Relaxed surfaces of PtCu6 (R-3m)

Miller indices refer to the conventional cell with roughly a = 4.1 Å, c = 17.8 Å. A slab's termination, or an adsorbate's site, needn't be the most stable one. Unless it was free, the lattice is the bulk crystal's, which may come from another functional.

A (10-17) slab (30 Cu and 5 Pt atoms), relaxed in r2SCAN:
35
Lattice="4.0862 0 0 -2.0431 10.1279 0 0 0 22.5548" pbc="T T F"
Cu 0.017 7.168 7.023
Cu 0.017 4.281 7.121
Cu 0.018 1.652 7.235
Pt 2.06 5.738 7.241
Cu 2.061 0.268 7.265
Cu 2.06 2.987 7.33
Cu 2.059 8.579 7.325
Cu 0.014 0.117 9.117
Cu 0.014 5.761 9.141
Pt 0.014 8.676 9.073
Cu 0.015 3.028 9.228
Cu 2.056 1.554 9.337
Cu 2.058 4.403 9.395
Cu 2.056 7.136 9.352
Cu 0.001 7.22 11.159
Cu 2.044 8.684 11.241
Cu 0.001 10.06 11.221
Pt 0 1.473 11.277
Cu 2.042 3.013 11.334
Cu 0 4.389 11.313
Cu 2.042 5.853 11.396
Cu 2.03 1.392 13.218
Cu -0.013 5.938 13.203
Cu -0.015 8.671 13.16
Cu 2.028 10.045 13.326
Cu -0.014 2.828 13.438
Cu 2.029 7.312 13.414
Pt 2.029 4.398 13.482
Cu -0.016 4.494 15.229
Cu -0.017 10.087 15.225
Cu -0.018 1.294 15.32
Cu 2.025 2.678 15.29
Pt -0.017 7.335 15.314
Cu 2.026 8.792 15.434
Cu 2.026 5.905 15.532

A (11-20) slab (30 Cu and 5 Pt atoms), relaxed in r2SCAN:
35
Lattice="6.3215 0 0 -2.6413 6.5662 0 0 0 22.3924" pbc="T T F"
Pt 0 0 7.12
Cu 4.592 1.812 7.069
Cu -0.911 4.754 7.069
Cu 2.341 0.933 7.198
Cu 0.668 2.797 7.194
Cu 3.012 3.77 7.194
Cu 1.339 5.633 7.198
Pt -1.321 3.283 9.071
Cu 4.329 0.509 9.18
Cu 0.417 1.41 9.158
Cu 2.639 2.341 9.18
Cu 1.041 4.225 9.18
Cu 3.263 5.156 9.158
Cu -0.649 6.057 9.18
Pt 0 0 11.196
Cu 2.374 0.945 11.196
Cu 4.609 1.91 11.196
Cu 0.679 2.785 11.196
Cu 3.001 3.781 11.196
Cu -0.929 4.656 11.196
Cu 1.306 5.621 11.196
Cu 4.329 0.509 13.213
Cu 0.417 1.41 13.235
Cu 2.639 2.341 13.212
Cu 1.041 4.225 13.212
Cu 3.263 5.156 13.235
Cu -0.649 6.057 13.213
Pt -1.321 3.283 13.322
Cu 2.341 0.933 15.194
Cu 0.668 2.797 15.199
Cu 3.012 3.77 15.199
Cu 1.339 5.633 15.194
Pt 0 0 15.272
Cu 4.592 1.812 15.324
Cu -0.911 4.754 15.324

A (21-37) slab (54 Cu and 9 Pt atoms), relaxed in r2SCAN:
63
Lattice="8.5648 0 0 -1.7415 8.3858 0 0 0 23.7456" pbc="T T F"
Cu 6.941 1.579 7.311
Pt 7.641 3.981 7.311
Cu 2.254 0.419 7.445
Cu 3.725 5.142 7.409
Cu -0.215 6.397 7.395
Cu 4.465 7.566 7.37
Cu 2.97 2.778 7.469
Cu 4.571 1.012 8.121
Cu 5.288 3.354 8.124
Cu 6.034 5.748 8.108
Pt 2.112 6.943 8.143
Cu 6.783 8.111 8.11
Cu 0.653 2.111 8.232
Cu 1.384 4.502 8.195
Cu 4.199 6.414 9.511
Pt 6.602 0.495 9.559
Cu 2.692 1.643 9.607
Cu 7.259 2.946 9.564
Cu 3.402 4.059 9.573
Cu -0.578 5.305 9.592
Cu 0.134 7.675 9.594
Cu 1.709 5.738 10.524
Cu 0.317 0.832 10.64
Cu 4.928 2.075 10.644
Cu 5.655 4.443 10.627
Cu 2.443 8.077 10.627
Pt 0.994 3.292 10.67
Cu 6.344 6.842 10.756
Cu 7.114 2.212 11.835
Cu 3.257 3.318 11.82
Cu 0.047 6.939 11.85
Cu 2.426 0.977 11.91
Cu -0.814 4.636 11.896
Pt 3.899 5.787 11.873
Cu 4.541 8.257 11.926
Cu 1.454 4.732 12.99
Cu 4.612 1.114 13.101
Cu 0.658 2.357 13.106
Cu 5.355 3.498 13.118
Cu 2.143 7.132 13.119
Pt 6.804 8.283 13.076
Cu 6.089 5.837 13.221
Cu 6.847 1.546 14.138
Cu 2.28 0.243 14.182
Pt 2.937 2.694 14.187
Cu 7.664 3.899 14.151
Cu 3.599 5.161 14.234
Cu -0.188 6.27 14.154
Cu 4.396 7.516 14.172
Cu 0.322 1.078 15.514
Cu 4.969 2.177 15.625
Cu 1.016 3.464 15.635
Pt 5.686 4.632 15.603
Cu 1.764 5.827 15.638
Cu 6.414 7.073 15.551
Cu 2.51 8.221 15.621
Cu 6.57 0.411 16.277
Cu 7.286 2.77 16.301
Cu 4.073 6.433 16.336
Cu 2.598 1.61 16.434
Cu 3.333 4.009 16.376
Cu -0.552 5.178 16.351
Pt 0.157 7.594 16.434

A (10-14) slab (24 Cu and 4 Pt atoms), relaxed in r2SCAN with the first 11 atoms held:
28
Lattice="4.0862 0 0 0 7.5271 0 0 0 24.879" pbc="T T F"
Cu 2.043 6.969 10.666
Cu 0 0.76 11.12
Pt 2.043 2.218 11.46
Cu 0 3.676 11.801
Cu 2.043 4.995 12.255
Cu 0 6.417 12.624
Cu 2.043 0.238 13.054
Cu 0 1.66 13.423
Cu 2.043 2.978 13.877
Pt 0 4.436 14.218
Cu 2.043 5.895 14.558
Cu 0 2.13 7.373
Cu 2.043 3.499 7.651
Cu 0 4.735 8.06
Cu 2.043 6.05 8.309
Pt 0 7.464 8.68
Cu 2.043 1.408 8.891
Cu 0 2.741 9.608
Cu 2.043 4.246 9.923
Cu 0 5.576 10.356
Cu 0 7.197 14.992
Cu 2.043 1.088 15.294
Cu 0 2.53 15.948
Cu 2.043 3.988 16.153
Cu 0 5.242 16.673
Pt 2.043 6.684 16.937
Cu 0 0.521 17.309
Cu 2.043 1.875 17.48

A (10-10) slab (54 Cu and 9 Pt atoms), relaxed in r2SCAN:
63
Lattice="4.0862 0 0 0 17.5942 0 0 0 23.6567" pbc="T T F"
Pt 0 0.188 7.302
Cu 0 5.167 7.342
Cu 0 10.236 7.346
Cu 0 12.817 7.282
Cu 0 2.711 7.396
Cu 0 7.789 7.351
Cu 0 15.247 7.362
Cu 2.043 11.482 7.966
Cu 2.043 3.866 8.134
Pt 2.043 6.429 8.056
Cu 2.043 8.992 8.148
Cu 2.043 16.44 8.133
Cu 2.043 1.412 8.174
Cu 2.043 13.968 8.166
Cu 0 4.084 9.528
Cu 0 6.653 9.51
Pt 0 11.638 9.484
Cu 0 16.596 9.522
Cu 0 1.568 9.563
Cu 0 9.075 9.552
Cu 0 14.185 9.558
Cu 2.043 5.107 10.478
Pt 2.043 0.088 10.646
Cu 2.043 2.658 10.563
Cu 2.043 10.129 10.597
Cu 2.043 12.705 10.596
Cu 2.043 15.138 10.623
Cu 2.043 7.611 10.653
Cu 0 3.324 11.807
Pt 0 5.865 11.828
Cu 0 8.405 11.85
Cu 0 10.795 11.799
Cu 0 13.376 11.829
Cu 0 15.948 11.828
Cu 0 0.935 11.857
Cu 2.043 4.118 13.004
Pt 2.043 11.641 13.011
Cu 2.043 14.186 13.034
Cu 2.043 1.601 13.06
Cu 2.043 9.072 13.093
Cu 2.043 16.619 13.061
Cu 2.043 6.623 13.179
Cu 0 2.654 14.104
Cu 0 5.077 14.146
Cu 0 7.646 14.128
Cu 0 10.161 14.094
Cu 0 12.727 14.134
Cu 0 15.139 14.098
Pt 0 0.091 14.173
Cu 2.043 2.738 15.509
Cu 2.043 7.863 15.523
Cu 2.043 10.317 15.483
Cu 2.043 12.883 15.524
Cu 2.043 15.356 15.491
Pt 2.043 5.3 15.601
Cu 2.043 0.248 15.691
Cu 0 1.493 16.311
Cu 0 3.94 16.305
Cu 0 6.563 16.314
Cu 0 9.018 16.261
Cu 0 14.076 16.295
Pt 0 11.542 16.355
Cu 0 16.506 16.375

A (0 1 -1 14) slab (54 Cu and 9 Pt atoms), relaxed in r2SCAN:
63
Lattice="4.0862 0 0 0 17.5247 0 0 0 23.8538" pbc="T T F"
Cu 0 1.524 7.407
Pt 0 4.046 7.382
Cu 0 6.562 7.421
Cu 0 13.933 7.375
Cu 0 16.503 7.402
Cu 0 9.028 7.525
Cu 0 11.469 7.469
Cu 2.043 15.249 8.034
Pt 2.043 0.292 8.181
Cu 2.043 2.84 8.245
Cu 2.043 5.366 8.231
Cu 2.043 7.818 8.211
Cu 2.043 12.789 8.212
Cu 2.043 10.314 8.278
Cu 0 2.645 9.648
Cu 0 5.132 9.623
Cu 0 7.598 9.568
Cu 0 12.624 9.57
Pt 0 15.136 9.599
Cu 0 0.171 9.66
Cu 0 10.152 9.69
Cu 2.043 1.594 10.637
Cu 2.043 9.059 10.552
Cu 2.043 4.084 10.665
Cu 2.043 6.6 10.681
Pt 2.043 11.64 10.734
Cu 2.043 16.651 10.717
Cu 2.043 14.201 10.843
Cu 0 5.839 11.837
Cu 0 0.861 11.884
Cu 0 3.379 11.948
Pt 0 8.372 11.927
Cu 0 13.364 11.906
Cu 0 10.904 12.017
Cu 0 15.883 11.97
Cu 2.043 2.543 13.011
Cu 2.043 0.092 13.137
Pt 2.043 5.103 13.12
Cu 2.043 10.143 13.172
Cu 2.043 12.659 13.189
Cu 2.043 15.149 13.217
Cu 2.043 7.684 13.302
Cu 0 6.591 14.164
Cu 0 11.611 14.231
Cu 0 14.098 14.206
Cu 0 16.572 14.194
Pt 0 1.607 14.254
Cu 0 4.119 14.284
Cu 0 9.145 14.286
Cu 2.043 3.954 15.642
Cu 2.043 6.429 15.576
Cu 2.043 8.926 15.642
Cu 2.043 11.377 15.623
Cu 2.043 13.903 15.608
Pt 2.043 16.452 15.673
Cu 2.043 1.494 15.82
Cu 0 7.715 16.328
Cu 0 5.274 16.385
Cu 0 10.181 16.433
Cu 0 15.219 16.447
Cu 0 0.24 16.452
Cu 0 2.811 16.479
Pt 0 12.698 16.471
